Relaxed crystal structures

Cr (Pm-3n), relaxed in r2SCAN:
{"group": "Pm-3n", "cell": {"a": 4.509}, "sites": [["Cr", "2a", 0, 0, 0], ["Cr", "6c", 0.25, 0, 0.5]]}

Cr8Ru (I4/mmm), relaxed in r2SCAN:
{"group": "I4/mmm", "cell": {"a": 8.9, "c": 2.953}, "sites": [["Cr", "8h", 0.3313, 0.3313, 0], ["Cr", "8i", 0.3319, 0, 0], ["Ru", "2a", 0, 0, 0]]}

Cr8Ru (I4/mmm), relaxed in PBEsol:
{"group": "I4/mmm", "cell": {"a": 8.534, "c": 2.839}, "sites": [["Cr", "8h", 0.3275, 0.3275, 0], ["Cr", "8i", 0.3345, 0, 0], ["Ru", "2a", 0, 0, 0]]}

Cr3Al2B2 (Cmmm), relaxed in r2SCAN:
{"group": "Cmmm", "cell": {"a": 2.935, "b": 17.46, "c": 2.952}, "sites": [["Cr", "2a", 0, 0, 0], ["Cr", "4i", 0, 0.185, 0], ["Al", "4j", 0, 0.4065, 0.5], ["B", "4j", 0, 0.2773, 0.5]]}

Cr3Al2B2 (Cmmm), no spin, relaxed in r2SCAN:
{"group": "Cmmm", "cell": {"a": 2.863, "b": 17.657, "c": 2.89}, "sites": [["Cr", "2a", 0, 0, 0], ["Cr", "4i", 0, 0.1862, 0], ["Al", "4j", 0, 0.4069, 0.5], ["B", "4j", 0, 0.2781, 0.5]]}

MoCrB2 (Amm2), no spin, relaxed in r2SCAN:
{"group": "Amm2", "cell": {"a": 2.997, "b": 3.04, "c": 8.182}, "sites": [["Mo", "2a", 0, 0, 0], ["Cr", "2b", 0.5, 0, 0.2894], ["B", "2a", 0, 0, 0.714], ["B", "2b", 0.5, 0, 0.592]]}

MoCrB2 (I41md), relaxed in r2SCAN:
{"group": "I4_1md", "cell": {"a": 3.037, "c": 16.335}, "sites": [["Mo", "4a", 0, 0, 0.174], ["Cr", "4a", 0, 0, 0.568], ["B", "4a", 0, 0, 0.0305], ["B", "4a", 0, 0, 0.7186]]}
